Relaxed structures from a DFT study of P at the Σ3 (111)[1-10] symmetric tilt grain boundary in bcc W

They can include metastable forms and reference structures, such as a clean host or a free molecule. Learned potentials proposed many of the starting structures, and made any amorphous part.

A periodic cell (1 P and 127 W atoms), relaxed in r2SCAN:
128
Lattice="12.676 0 0 0 12.676 0 0 0 12.676" pbc="T T T"
P 0 0.001 0.001
W 3.172 0 0
W 6.338 0 0
W -0.001 3.172 0
W 3.162 3.163 0
W 6.337 3.171 0
W 9.512 3.163 -0.001
W 0 6.338 0
W 3.171 6.339 -0.001
W 6.338 6.338 0
W 9.504 6.338 0
W 0 9.505 -0.001
W 3.163 9.514 0
W 6.338 9.506 -0.001
W 9.513 9.514 0
W 1.577 1.578 1.578
W 4.756 1.585 1.585
W 7.918 1.585 1.585
W 11.096 1.579 1.578
W 1.584 4.757 1.584
W 4.75 4.752 1.584
W 7.923 4.752 1.583
W 11.091 4.758 1.583
W 1.584 7.92 1.584
W 4.751 7.926 1.584
W 7.924 7.925 1.583
W 11.091 7.92 1.584
W 1.579 11.098 1.578
W 4.756 11.092 1.584
W 7.919 11.092 1.585
W 11.096 11.097 1.58
W -0.001 0 3.172
W 3.162 0 3.163
W 6.337 0 3.17
W 9.513 0 3.162
W 0 3.163 3.162
W 3.161 3.162 3.161
W 6.337 3.169 3.168
W 9.514 3.163 3.162
W 0 6.338 3.17
W 3.168 6.339 3.168
W 6.337 6.338 3.17
W 9.507 6.338 3.168
W 0 9.514 3.162
W 3.161 9.514 3.162
W 6.337 9.508 3.168
W 9.514 9.514 3.162
W 1.584 1.586 4.756
W 4.751 1.584 4.751
W 7.924 1.584 4.751
W 11.091 1.585 4.756
W 1.583 4.752 4.751
W 4.753 4.754 4.753
W 7.922 4.754 4.753
W 11.092 4.752 4.751
W 1.583 7.925 4.751
W 4.753 7.923 4.753
W 7.922 7.923 4.753
W 11.092 7.925 4.751
W 1.584 11.092 4.756
W 4.751 11.093 4.751
W 7.924 11.093 4.751
W 11.09 11.091 4.756
W 0 0 6.338
W 3.17 0 6.338
W 6.338 0 6.338
W 9.505 0.001 6.337
W 0 3.171 6.337
W 3.168 3.169 6.338
W 6.337 3.173 6.338
W 9.506 3.169 6.338
W 0 6.338 6.338
W 3.171 6.338 6.338
W 6.338 6.338 6.338
W 9.504 6.339 6.337
W 0 9.506 6.338
W 3.169 9.508 6.338
W 6.338 9.504 6.338
W 9.507 9.508 6.338
W 1.585 1.586 7.919
W 4.751 1.584 7.924
W 7.925 1.584 7.924
W 11.091 1.585 7.919
W 1.583 4.752 7.924
W 4.753 4.754 7.923
W 7.923 4.754 7.922
W 11.092 4.752 7.924
W 1.584 7.925 7.924
W 4.753 7.923 7.923
W 7.923 7.923 7.922
W 11.092 7.925 7.924
W 1.584 11.092 7.919
W 4.751 11.093 7.924
W 7.925 11.093 7.924
W 11.091 11.091 7.919
W 0 0.001 9.503
W 3.162 0 9.513
W 6.338 0.001 9.506
W 9.513 0.001 9.512
W 0 3.163 9.513
W 3.161 3.163 9.514
W 6.338 3.169 9.507
W 9.514 3.163 9.513
W 0 6.339 9.505
W 3.168 6.339 9.507
W 6.338 6.339 9.505
W 9.508 6.338 9.507
W 0 9.514 9.513
W 3.161 9.515 9.514
W 6.338 9.508 9.507
W 9.514 9.515 9.514
W 1.58 1.58 11.095
W 4.756 1.585 11.09
W 7.919 1.585 11.091
W 11.096 1.579 11.097
W 1.584 4.757 11.091
W 4.751 4.752 11.092
W 7.924 4.752 11.091
W 11.091 4.757 11.091
W 1.584 7.919 11.092
W 4.752 7.925 11.092
W 7.925 7.925 11.091
W 11.092 7.92 11.091
W 1.58 11.097 11.096
W 4.757 11.092 11.09
W 7.919 11.092 11.09
W 11.098 11.098 11.096
W 9.503 0.001 12.674

A periodic cell (1 P and 128 W atoms), relaxed in r2SCAN:
129
Lattice="12.676 0 0 0 12.676 0 0 0 12.676" pbc="T T T"
P 1.586 1.578 0.001
W 3.224 3.216 0
W 6.345 3.159 0
W 9.502 3.159 0.001
W 12.622 3.216 0.001
W 0.004 6.336 0.001
W 3.167 6.336 0.001
W 6.34 6.332 0
W 9.507 6.333 0.001
W 0.005 9.496 0
W 3.167 9.496 0
W 6.341 9.499 0
W 9.507 9.499 0.001
W 3.225 12.616 0
W 12.623 12.616 0
W 6.345 12.673 0
W 9.503 12.672 0.001
W 4.77 1.578 1.616
W 7.924 1.578 1.584
W 11.078 1.577 1.617
W 7.924 4.749 1.585
W 1.586 4.761 1.616
W 4.773 4.765 1.592
W 11.075 4.765 1.593
W 1.585 7.916 1.583
W 4.757 7.916 1.585
W 7.924 7.916 1.581
W 11.09 7.916 1.584
W 1.586 11.071 1.615
W 4.774 11.067 1.593
W 7.924 11.083 1.584
W 11.075 11.067 1.593
W 1.588 1.578 2.133
W 3.232 3.224 3.238
W 6.352 3.167 3.173
W 9.496 3.166 3.173
W 12.616 3.223 3.238
W 3.175 6.344 3.173
W 6.345 6.337 3.168
W 9.502 6.337 3.169
W 12.673 6.344 3.173
W 3.174 9.488 3.173
W 6.345 9.495 3.169
W 9.502 9.495 3.169
W 12.673 9.488 3.173
W 3.233 12.608 3.238
W 12.615 12.609 3.238
W 6.352 12.666 3.173
W 9.495 12.664 3.173
W 1.585 1.578 4.839
W 4.777 1.578 4.775
W 7.924 1.578 4.755
W 11.071 1.577 4.776
W 1.586 4.768 4.775
W 4.778 4.771 4.765
W 7.924 4.753 4.754
W 11.069 4.77 4.765
W 1.585 7.916 4.755
W 4.761 7.916 4.753
W 7.924 7.916 4.751
W 11.087 7.916 4.753
W 1.586 11.064 4.774
W 4.779 11.062 4.765
W 7.924 11.079 4.753
W 11.069 11.062 4.765
W 3.191 3.183 6.338
W 6.353 3.169 6.338
W 9.495 3.169 6.339
W 12.656 3.183 6.339
W 3.177 6.344 6.338
W 6.346 6.339 6.338
W 9.501 6.339 6.338
W 12.671 6.344 6.339
W 3.177 9.488 6.338
W 6.347 9.492 6.338
W 9.501 9.493 6.339
W 12.671 9.488 6.338
W 3.191 12.649 6.338
W 12.656 12.648 6.339
W 6.352 12.663 6.338
W 9.495 12.663 6.339
W 1.586 1.578 7.837
W 4.776 1.578 7.901
W 7.923 1.578 7.922
W 11.071 1.578 7.902
W 1.586 4.768 7.903
W 4.778 4.77 7.912
W 7.923 4.753 7.924
W 11.069 4.77 7.912
W 1.586 7.916 7.922
W 4.761 7.916 7.924
W 7.924 7.916 7.926
W 11.087 7.916 7.924
W 1.586 11.063 7.902
W 4.778 11.062 7.911
W 7.924 11.079 7.923
W 11.069 11.061 7.912
W 3.232 3.223 9.439
W 12.615 3.224 9.439
W 3.232 12.608 9.439
W 12.615 12.608 9.439
W 6.352 3.167 9.504
W 9.496 3.166 9.504
W 3.175 6.343 9.504
W 6.345 6.337 9.508
W 9.503 6.337 9.508
W 12.674 6.344 9.504
W 3.175 9.488 9.504
W 6.345 9.495 9.508
W 9.503 9.495 9.509
W 12.673 9.488 9.504
W 6.352 12.666 9.504
W 9.495 12.665 9.504
W 1.584 1.577 10.544
W 4.769 1.578 11.06
W 7.924 1.578 11.093
W 11.078 1.578 11.061
W 7.924 4.749 11.093
W 1.585 4.761 11.062
W 4.773 4.765 11.084
W 11.074 4.765 11.084
W 1.586 7.916 11.094
W 4.758 7.916 11.093
W 7.924 7.916 11.095
W 11.091 7.916 11.092
W 1.586 11.071 11.061
W 4.773 11.067 11.084
W 7.923 11.083 11.092
W 11.075 11.067 11.085

A periodic cell (1 P and 120 W atoms), relaxed in r2SCAN with the first 20 atoms held:
121
Lattice="8.9633 0 0 4.4816 7.7624 0 0 0 28.1601" pbc="T T T"
W 0 0 0
W 4.482 0 0
W 2.241 3.881 0
W 6.722 3.881 0
W 4.482 2.587 1.243
W 8.963 2.587 1.243
W 6.722 6.469 1.243
W 11.204 6.469 1.243
W 2.241 1.294 1.998
W 6.722 1.294 1.998
W 4.482 5.175 1.998
W 8.963 5.175 1.998
W 2.241 1.294 26.162
W 6.722 1.294 26.162
W 4.482 5.175 26.162
W 8.963 5.175 26.162
W 4.482 2.587 26.917
W 8.963 2.587 26.917
W 6.722 6.469 26.917
W 11.204 6.469 26.917
W 2.24 3.881 2.887
W 6.724 3.881 2.887
W 4.482 7.762 2.888
W 8.963 7.76 2.887
W 4.482 2.585 3.845
W 8.963 2.585 3.85
W 6.723 6.467 3.85
W 11.205 6.467 3.849
W 2.239 1.289 4.726
W 6.725 1.289 4.726
W 4.482 5.175 4.726
W 8.964 5.172 4.731
W 2.24 3.878 5.634
W 6.725 3.878 5.634
W 4.482 7.759 5.638
W 8.964 7.756 5.635
W 4.482 2.585 6.547
W 8.964 2.583 6.566
W 6.723 6.466 6.565
W 11.206 6.466 6.566
W 2.237 1.288 7.464
W 6.728 1.288 7.464
W 4.482 5.177 7.464
W 8.964 5.171 7.47
W 6.729 3.882 8.383
W 11.199 3.882 8.383
W 4.483 7.76 8.4
W 8.964 7.753 8.383
W 4.483 2.583 9.219
W 8.965 2.58 9.305
W 6.72 6.467 9.305
W 11.209 6.467 9.305
W 2.239 1.288 10.18
W 6.726 1.288 10.18
W 4.483 5.173 10.18
W 8.964 5.171 10.195
W 6.749 3.891 11.122
W 11.18 3.891 11.122
W 8.965 7.728 11.123
W 4.483 7.757 11.17
W 4.483 2.579 11.842
W 8.964 2.584 12.073
W 6.724 6.462 12.073
W 11.205 6.462 12.073
W 2.233 1.283 12.819
W 6.733 1.283 12.82
W 4.483 5.176 12.818
W 8.965 5.17 12.829
P 4.482 2.607 14.08
W 6.741 3.884 14.08
W 11.186 3.884 14.08
W 8.964 7.75 14.081
W 4.482 7.756 14.08
W 2.231 1.283 15.341
W 6.731 1.283 15.341
W 4.481 5.176 15.342
W 8.962 5.171 15.331
W 8.963 2.584 16.087
W 6.722 6.462 16.087
W 11.204 6.462 16.087
W 4.481 2.579 16.318
W 6.747 3.891 17.038
W 11.178 3.891 17.038
W 8.963 7.728 17.037
W 4.481 7.757 16.99
W 2.237 1.288 17.98
W 6.725 1.288 17.98
W 4.481 5.173 17.98
W 8.963 5.171 17.965
W 4.481 2.584 18.941
W 8.963 2.58 18.855
W 6.718 6.467 18.855
W 11.207 6.467 18.855
W 6.728 3.882 19.777
W 11.198 3.882 19.777
W 4.481 7.76 19.76
W 8.963 7.753 19.777
W 2.236 1.288 20.696
W 6.727 1.288 20.696
W 4.482 5.177 20.696
W 8.963 5.172 20.69
W 4.481 2.585 21.613
W 8.963 2.583 21.594
W 6.721 6.466 21.594
W 11.204 6.466 21.595
W 2.239 3.878 22.526
W 6.724 3.878 22.526
W 4.481 7.759 22.522
W 8.963 7.756 22.525
W 2.238 1.289 23.434
W 6.724 1.289 23.434
W 4.481 5.175 23.434
W 8.963 5.172 23.429
W 4.481 2.586 24.315
W 8.963 2.585 24.31
W 6.722 6.467 24.31
W 11.204 6.466 24.31
W 6.723 3.881 25.273
W 11.203 3.881 25.273
W 4.481 7.762 25.272
W 8.963 7.76 25.273

A periodic cell (1 P and 120 W atoms), relaxed in r2SCAN with the first 20 atoms held:
121
Lattice="8.9633 0 0 4.4816 7.7624 0 0 0 28.1601" pbc="T T T"
W 0 0 0
W 4.482 0 0
W 2.241 3.881 0
W 6.722 3.881 0
W 4.482 2.587 1.243
W 8.963 2.587 1.243
W 6.722 6.469 1.243
W 11.204 6.469 1.243
W 2.241 1.294 1.998
W 6.722 1.294 1.998
W 4.482 5.175 1.998
W 8.963 5.175 1.998
W 2.241 1.294 26.162
W 6.722 1.294 26.162
W 4.482 5.175 26.162
W 8.963 5.175 26.162
W 4.482 2.587 26.917
W 8.963 2.587 26.917
W 6.722 6.469 26.917
W 11.204 6.469 26.917
W 2.246 3.878 2.89
W 6.727 3.878 2.888
W 4.486 7.759 2.889
W 8.968 7.759 2.889
W 4.49 2.58 3.849
W 8.973 2.581 3.849
W 6.731 6.463 3.846
W 11.213 6.462 3.849
W 2.253 1.286 4.729
W 6.735 1.284 4.73
W 4.493 5.165 4.728
W 8.976 5.165 4.728
W 2.257 3.869 5.636
W 6.738 3.869 5.634
W 4.497 7.749 5.635
W 8.979 7.75 5.635
W 4.5 2.574 6.563
W 8.984 2.574 6.563
W 6.742 6.455 6.559
W 11.223 6.454 6.563
W 2.263 1.282 7.463
W 6.745 1.278 7.462
W 4.5 5.156 7.463
W 8.99 5.156 7.461
W 2.268 3.863 8.39
W 6.748 3.861 8.384
W 4.506 7.746 8.383
W 8.991 7.746 8.383
W 4.509 2.568 9.296
W 8.997 2.568 9.297
W 6.75 6.449 9.263
W 11.235 6.445 9.297
W 2.273 1.271 10.19
W 6.755 1.27 10.176
W 4.513 5.153 10.19
W 8.995 5.154 10.182
W 6.757 3.845 11.118
W 2.281 3.854 11.143
W 4.514 7.74 11.12
W 9.008 7.743 11.118
W 6.76 6.44 11.937
W 4.51 2.566 12.041
W 9.012 2.564 12.037
W 11.244 6.43 12.037
W 2.286 1.277 12.843
W 6.767 1.263 12.797
W 4.513 5.137 12.843
W 9.019 5.137 12.814
W 4.575 0.011 13.979
W 8.926 0.017 13.978
W 6.756 3.787 13.979
W 2.274 3.856 14.08
W 6.802 6.417 14.531
W 6.688 1.306 15.316
W 9.036 5.126 15.332
W 2.199 1.301 15.371
W 4.448 5.196 15.37
W 4.458 2.594 16.065
W 8.928 2.584 16.08
W 11.183 6.49 16.079
P 6.482 6.608 16.742
W 8.866 0.05 17.039
W 6.699 3.949 16.954
W 11.191 3.885 16.994
W 8.887 7.739 16.955
W 6.667 1.322 17.941
W 2.205 1.321 17.983
W 4.437 5.186 17.982
W 8.959 5.172 17.954
W 4.458 2.597 18.836
W 8.925 2.605 18.847
W 11.167 6.487 18.847
W 6.702 6.477 19.01
W 11.181 3.893 19.742
W 4.471 0.02 19.758
W 8.913 0.027 19.784
W 6.698 3.876 19.757
W 2.218 1.314 20.697
W 6.696 1.306 20.679
W 4.45 5.181 20.697
W 8.949 5.181 20.692
W 4.461 2.597 21.586
W 8.945 2.599 21.589
W 6.705 6.476 21.637
W 11.183 6.475 21.59
W 4.47 0.009 22.52
W 8.944 0.009 22.526
W 6.707 3.882 22.52
W 11.188 3.888 22.514
W 2.229 1.301 23.429
W 6.71 1.298 23.423
W 4.468 5.179 23.428
W 8.953 5.178 23.427
W 4.472 2.592 24.308
W 8.954 2.592 24.308
W 6.714 6.473 24.32
W 11.194 6.472 24.308
W 4.478 0.003 25.269
W 8.957 0.003 25.27
W 6.717 3.881 25.269
W 11.199 3.883 25.269

A periodic cell (1 P and 119 W atoms), relaxed in r2SCAN with the first 20 atoms held:
120
Lattice="8.9633 0 0 4.4816 7.7624 0 0 0 28.1601" pbc="T T T"
W 0 0 0
W 4.482 0 0
W 2.241 3.881 0
W 6.722 3.881 0
W 4.482 2.587 1.243
W 8.963 2.587 1.243
W 6.722 6.469 1.243
W 11.204 6.469 1.243
W 2.241 1.294 1.998
W 6.722 1.294 1.998
W 4.482 5.175 1.998
W 8.963 5.175 1.998
W 2.241 1.294 26.162
W 6.722 1.294 26.162
W 4.482 5.175 26.162
W 8.963 5.175 26.162
W 4.482 2.587 26.917
W 8.963 2.587 26.917
W 6.722 6.469 26.917
W 11.204 6.469 26.917
W 0.001 0 2.908
W 4.484 -0.001 2.909
W 2.242 3.883 2.909
W 6.724 3.882 2.911
W 4.484 2.588 3.868
W 8.965 2.588 3.868
W 6.725 6.468 3.868
W 11.206 6.469 3.869
W 2.244 1.294 4.759
W 6.725 1.294 4.763
W 4.484 5.176 4.763
W 8.966 5.175 4.764
W 0.006 0.002 5.675
W 4.483 0.001 5.675
W 2.244 3.878 5.676
W 6.726 3.881 5.676
W 4.486 2.589 6.608
W 8.968 2.589 6.609
W 6.727 6.47 6.609
W 11.208 6.47 6.61
W 2.245 1.295 7.512
W 6.727 1.293 7.514
W 4.485 5.178 7.513
W 8.969 5.178 7.514
W 0.006 0.004 8.447
W 4.486 0.005 8.448
W 2.247 3.882 8.448
W 6.728 3.884 8.452
W 4.488 2.591 9.361
W 8.969 2.591 9.364
W 6.729 6.472 9.365
W 11.209 6.47 9.377
W 2.247 1.295 10.241
W 6.73 1.296 10.241
W 4.489 5.179 10.24
W 8.969 5.178 10.241
W 0.007 0.001 11.222
W 4.488 0.003 11.223
W 2.249 3.881 11.226
W 6.732 3.887 11.194
W 4.472 2.578 12.126
W 8.999 2.573 12.136
W 6.731 6.512 12.144
W 11.211 6.469 12.113
P 2.274 1.332 12.674
W 6.731 1.315 12.846
W 4.509 5.167 12.844
W 8.951 5.165 12.845
W 6.721 3.872 14.057
W 11.203 3.911 14.098
W 9.001 7.737 14.1
W 13.394 7.729 14.106
W 2.229 1.278 15.04
W 6.711 1.263 15.319
W 4.456 5.166 15.317
W 8.971 5.17 15.317
W 4.46 2.566 16.012
W 8.967 2.567 16.007
W 6.714 6.469 16.003
W 11.196 6.454 16.081
W 4.448 -0.001 16.949
W 2.231 3.841 16.948
W 0.015 0 16.95
W 6.715 3.869 16.954
W 2.232 1.28 17.868
W 6.715 1.29 17.919
W 4.481 5.161 17.918
W 8.95 5.161 17.918
W 4.471 2.575 18.802
W 8.96 2.574 18.802
W 6.715 6.463 18.803
W 11.197 6.458 18.804
W 2.235 3.868 19.706
W 6.716 3.873 19.712
W 4.479 7.757 19.706
W 8.953 7.757 19.706
W 2.236 1.286 20.635
W 6.717 1.284 20.647
W 4.475 5.168 20.647
W 8.959 5.167 20.648
W 4.474 2.579 21.548
W 8.96 2.58 21.548
W 6.717 6.464 21.548
W 11.199 6.461 21.552
W 2.237 3.872 22.487
W 6.718 3.874 22.485
W 4.48 7.756 22.488
W 8.957 7.757 22.488
W 2.238 1.289 23.396
W 6.719 1.289 23.395
W 4.479 5.17 23.396
W 8.96 5.17 23.396
W 4.48 2.584 24.293
W 8.96 2.585 24.293
W 6.721 6.464 24.293
W 11.202 6.465 24.292
W 2.24 3.88 25.25
W 4.48 7.761 25.25
W 8.962 7.761 25.25
W 6.721 3.88 25.25

A periodic cell (1 P and 119 W atoms), relaxed in r2SCAN with the first 20 atoms held:
120
Lattice="8.9633 0 0 4.4816 7.7624 0 0 0 28.1601" pbc="T T T"
W 0 0 0
W 4.482 0 0
W 2.241 3.881 0
W 6.722 3.881 0
W 4.482 2.587 1.243
W 8.963 2.587 1.243
W 6.722 6.469 1.243
W 11.204 6.469 1.243
W 2.241 1.294 1.998
W 6.722 1.294 1.998
W 4.482 5.175 1.998
W 8.963 5.175 1.998
W 2.241 1.294 26.162
W 6.722 1.294 26.162
W 4.482 5.175 26.162
W 8.963 5.175 26.162
W 4.482 2.587 26.917
W 8.963 2.587 26.917
W 6.722 6.469 26.917
W 11.204 6.469 26.917
W 6.724 3.881 2.903
W 11.203 3.881 2.903
W 4.482 7.762 2.906
W 8.964 7.761 2.903
W 4.482 2.587 3.858
W 8.963 2.585 3.863
W 6.722 6.468 3.862
W 11.205 6.468 3.862
W 2.242 1.292 4.755
W 6.722 1.293 4.755
W 4.482 5.173 4.755
W 8.964 5.173 4.757
W 6.725 3.88 5.662
W 11.202 3.88 5.662
W 4.482 7.761 5.67
W 8.964 7.758 5.662
W 4.482 2.586 6.581
W 8.964 2.584 6.596
W 6.721 6.469 6.596
W 11.207 6.469 6.596
W 2.238 1.29 7.491
W 6.726 1.29 7.491
W 4.482 5.178 7.491
W 8.963 5.174 7.504
W 6.731 3.886 8.427
W 11.196 3.886 8.427
W 8.964 7.752 8.428
W 0 -0.001 8.46
W 4.482 2.586 9.284
W 8.964 2.582 9.345
W 6.72 6.469 9.345
W 11.208 6.469 9.345
W 2.241 1.29 10.212
W 6.724 1.29 10.212
W 4.482 5.175 10.212
W 8.964 5.173 10.229
W 6.728 3.88 11.185
W 11.2 3.88 11.186
W 4.482 7.761 11.244
W 8.964 7.754 11.19
P 4.481 2.587 11.794
W 8.964 2.565 12.123
W 6.707 6.473 12.124
W 11.221 6.473 12.125
W 2.331 1.342 12.793
W 6.633 1.343 12.794
W 4.482 5.069 12.793
W 8.965 5.17 12.827
W 6.774 3.905 14.136
W 11.15 3.905 14.135
W 8.962 7.695 14.133
W 4.481 7.754 14.096
W 2.225 1.276 15.275
W 6.733 1.276 15.276
W 4.479 5.181 15.276
W 8.96 5.166 15.314
W 4.479 2.579 16.051
W 8.961 2.574 16.095
W 6.716 6.463 16.096
W 11.206 6.463 16.095
W 4.479 0 16.982
W 2.245 3.869 16.982
W 6.713 3.869 16.982
W 4.479 7.755 16.969
W 2.243 1.289 17.93
W 6.717 1.289 17.929
W 4.48 5.164 17.93
W 8.962 5.168 17.945
W 4.48 2.582 18.814
W 8.961 2.579 18.827
W 6.718 6.464 18.827
W 11.205 6.464 18.827
W 2.24 3.877 19.736
W 6.721 3.877 19.735
W 4.48 7.758 19.734
W 8.962 7.758 19.736
W 2.24 1.289 20.664
W 6.721 1.289 20.664
W 4.48 5.169 20.663
W 8.962 5.17 20.666
W 4.48 2.583 21.566
W 8.962 2.583 21.57
W 6.72 6.465 21.57
W 11.203 6.465 21.57
W 2.24 3.876 22.501
W 6.721 3.876 22.501
W 4.48 7.757 22.501
W 8.962 7.758 22.501
W 2.241 1.291 23.409
W 6.721 1.291 23.409
W 4.481 5.171 23.409
W 8.962 5.172 23.41
W 4.481 2.585 24.299
W 8.962 2.585 24.298
W 6.721 6.466 24.298
W 11.204 6.466 24.298
W 2.24 3.88 25.258
W 6.722 3.88 25.258
W 4.481 7.762 25.256
W 8.963 7.761 25.258

A slab (1 P and 119 W atoms), relaxed in r2SCAN with the first 20 atoms held:
120
Lattice="8.9633 0 0 4.4816 7.7624 0 0 0 39.32" pbc="T T F"
W 2.237 1.299 18.134
W 6.719 1.299 18.134
W 4.478 5.181 18.134
W 8.96 5.181 18.134
W 4.478 2.593 18.867
W 8.96 2.593 18.867
W 6.719 6.474 18.867
W 11.2 6.474 18.867
W 4.478 0.006 20.116
W 8.959 0.006 20.116
W 6.719 3.887 20.116
W 11.2 3.887 20.116
W 4.478 2.593 21.348
W 8.96 2.593 21.348
W 6.719 6.474 21.348
W 11.2 6.474 21.348
W 2.237 1.299 22.105
W 6.719 1.299 22.105
W 4.478 5.181 22.105
W 8.96 5.181 22.105
W 4.48 0.004 6.475
W 6.718 3.886 6.475
W 11.206 3.885 6.475
P 8.964 0.009 6.595
W 2.231 1.294 7.209
W 6.728 1.294 7.21
W 4.48 5.192 7.21
W 8.962 5.18 7.211
W 4.48 2.593 7.967
W 8.961 2.581 7.961
W 6.712 6.479 7.965
W 11.211 6.479 7.965
W 4.479 0.005 8.964
W 8.961 0.006 9.05
W 6.722 3.888 8.965
W 11.201 3.888 8.964
W 8.961 5.181 9.841
W 2.247 1.304 9.853
W 6.712 1.304 9.853
W 4.479 5.172 9.853
W 4.479 2.595 10.783
W 8.961 2.592 10.786
W 6.718 6.477 10.788
W 11.204 6.477 10.788
W 4.479 0.009 11.713
W 8.961 0.007 11.723
W 6.72 3.888 11.713
W 11.202 3.888 11.713
W 2.24 1.301 12.635
W 6.718 1.301 12.635
W 4.479 5.179 12.635
W 8.961 5.181 12.624
W 4.479 2.594 13.532
W 8.96 2.591 13.532
W 6.717 6.476 13.533
W 11.204 6.476 13.533
W 4.479 0.003 14.458
W 8.96 0.005 14.466
W 6.721 3.887 14.459
W 11.199 3.887 14.459
W 2.239 1.3 15.369
W 6.718 1.3 15.369
W 4.479 5.179 15.368
W 8.96 5.18 15.365
W 4.478 2.593 16.257
W 8.96 2.595 16.259
W 6.721 6.474 16.259
W 11.2 6.474 16.259
W 4.478 0.005 17.217
W 8.96 0.005 17.215
W 6.72 3.887 17.218
W 11.2 3.887 17.218
W 4.478 0.006 23.01
W 8.96 0.006 23.011
W 6.719 3.887 23.009
W 11.201 3.887 23.01
W 4.478 2.593 23.971
W 8.96 2.593 23.971
W 6.719 6.474 23.971
W 11.2 6.474 23.971
W 2.237 1.299 24.852
W 6.719 1.299 24.852
W 4.478 5.18 24.852
W 8.96 5.18 24.852
W 4.478 0.005 25.767
W 8.959 0.005 25.767
W 6.719 3.886 25.767
W 11.2 3.886 25.767
W 4.478 2.593 26.68
W 8.959 2.593 26.68
W 6.719 6.474 26.68
W 11.2 6.474 26.68
W 2.237 1.3 27.598
W 6.718 1.3 27.598
W 4.478 5.181 27.598
W 8.959 5.181 27.598
W 4.478 0.006 28.522
W 8.959 0.006 28.522
W 6.718 3.887 28.522
W 11.2 3.887 28.522
W 4.478 2.593 29.454
W 8.959 2.593 29.454
W 6.718 6.474 29.454
W 11.2 6.474 29.454
W 2.237 1.298 30.335
W 6.718 1.298 30.335
W 4.478 5.179 30.334
W 8.959 5.179 30.335
W 4.478 0.004 31.384
W 8.959 0.004 31.384
W 6.718 3.885 31.384
W 11.2 3.885 31.384
W 4.477 2.592 32.097
W 8.959 2.592 32.097
W 6.718 6.473 32.097
W 11.2 6.473 32.097
W 2.237 1.297 32.826
W 6.718 1.297 32.826
W 4.477 5.179 32.826
W 8.959 5.179 32.826

A slab (1 P and 120 W atoms), relaxed in r2SCAN with the first 20 atoms held:
121
Lattice="8.9633 0 0 4.4816 7.7624 0 0 0 39.32" pbc="T T F"
W 2.237 1.299 18.134
W 6.719 1.299 18.134
W 4.478 5.181 18.134
W 8.96 5.181 18.134
W 4.478 2.593 18.867
W 8.96 2.593 18.867
W 6.719 6.474 18.867
W 11.2 6.474 18.867
W 4.478 0.006 20.116
W 8.959 0.006 20.116
W 6.719 3.887 20.116
W 11.2 3.887 20.116
W 4.478 2.593 21.348
W 8.96 2.593 21.348
W 6.719 6.474 21.348
W 11.2 6.474 21.348
W 2.237 1.299 22.105
W 6.719 1.299 22.105
W 4.478 5.181 22.105
W 8.96 5.181 22.105
P 4.473 2.568 5.702
W 2.25 3.873 6.449
W 6.707 3.872 6.449
W 13.442 7.76 6.438
W 4.48 0.009 6.451
W 2.248 1.299 7.174
W 6.71 1.299 7.175
W 4.479 5.163 7.174
W 8.96 5.172 7.177
W 8.961 2.595 7.908
W 6.727 6.462 7.904
W 11.194 6.462 7.904
W 4.479 2.588 8.162
W 8.961 0.001 8.928
W 6.727 3.886 8.97
W 11.194 3.886 8.971
W 8.96 7.753 8.971
W 8.96 5.176 9.846
W 2.228 1.288 9.855
W 6.73 1.288 9.855
W 4.479 5.188 9.854
W 4.479 2.59 10.837
W 8.96 2.59 10.783
W 6.719 6.472 10.784
W 11.202 6.472 10.784
W 4.479 0.003 11.712
W 8.96 0.004 11.703
W 6.721 3.886 11.711
W 11.2 3.886 11.711
W 2.234 1.294 12.634
W 6.723 1.294 12.634
W 4.479 5.181 12.635
W 8.96 5.177 12.634
W 4.479 2.591 13.543
W 8.96 2.592 13.529
W 6.72 6.471 13.529
W 11.2 6.471 13.529
W 4.478 0.002 14.46
W 8.96 0.003 14.459
W 6.72 3.884 14.461
W 11.2 3.884 14.461
W 2.236 1.297 15.367
W 6.72 1.297 15.368
W 4.478 5.18 15.368
W 8.96 5.179 15.366
W 4.478 2.591 16.26
W 8.96 2.593 16.259
W 6.72 6.473 16.258
W 11.2 6.473 16.258
W 4.478 0.005 17.217
W 8.96 0.006 17.219
W 6.719 3.887 17.218
W 11.201 3.887 17.218
W 4.478 0.006 23.01
W 8.96 0.006 23.009
W 6.719 3.887 23.01
W 11.2 3.887 23.01
W 4.478 2.593 23.971
W 8.96 2.593 23.971
W 6.719 6.474 23.971
W 11.201 6.474 23.971
W 2.237 1.299 24.853
W 6.719 1.299 24.853
W 4.478 5.18 24.853
W 8.96 5.18 24.853
W 4.478 0.005 25.768
W 8.96 0.005 25.768
W 6.719 3.886 25.768
W 11.2 3.886 25.768
W 4.478 2.593 26.681
W 8.96 2.593 26.681
W 6.719 6.474 26.681
W 11.2 6.474 26.681
W 2.237 1.3 27.599
W 6.719 1.3 27.599
W 4.478 5.181 27.599
W 8.96 5.181 27.599
W 4.478 0.006 28.523
W 8.959 0.006 28.523
W 6.719 3.887 28.523
W 11.2 3.887 28.523
W 4.478 2.593 29.455
W 8.96 2.593 29.455
W 6.719 6.474 29.455
W 11.2 6.474 29.455
W 2.237 1.298 30.336
W 6.719 1.298 30.336
W 4.478 5.179 30.336
W 8.959 5.179 30.336
W 4.478 0.004 31.385
W 8.959 0.004 31.385
W 6.719 3.886 31.385
W 11.2 3.886 31.385
W 4.478 2.592 32.099
W 8.96 2.592 32.099
W 6.719 6.473 32.099
W 11.2 6.473 32.099
W 2.237 1.298 32.827
W 6.719 1.298 32.828
W 4.478 5.179 32.828
W 8.96 5.179 32.828
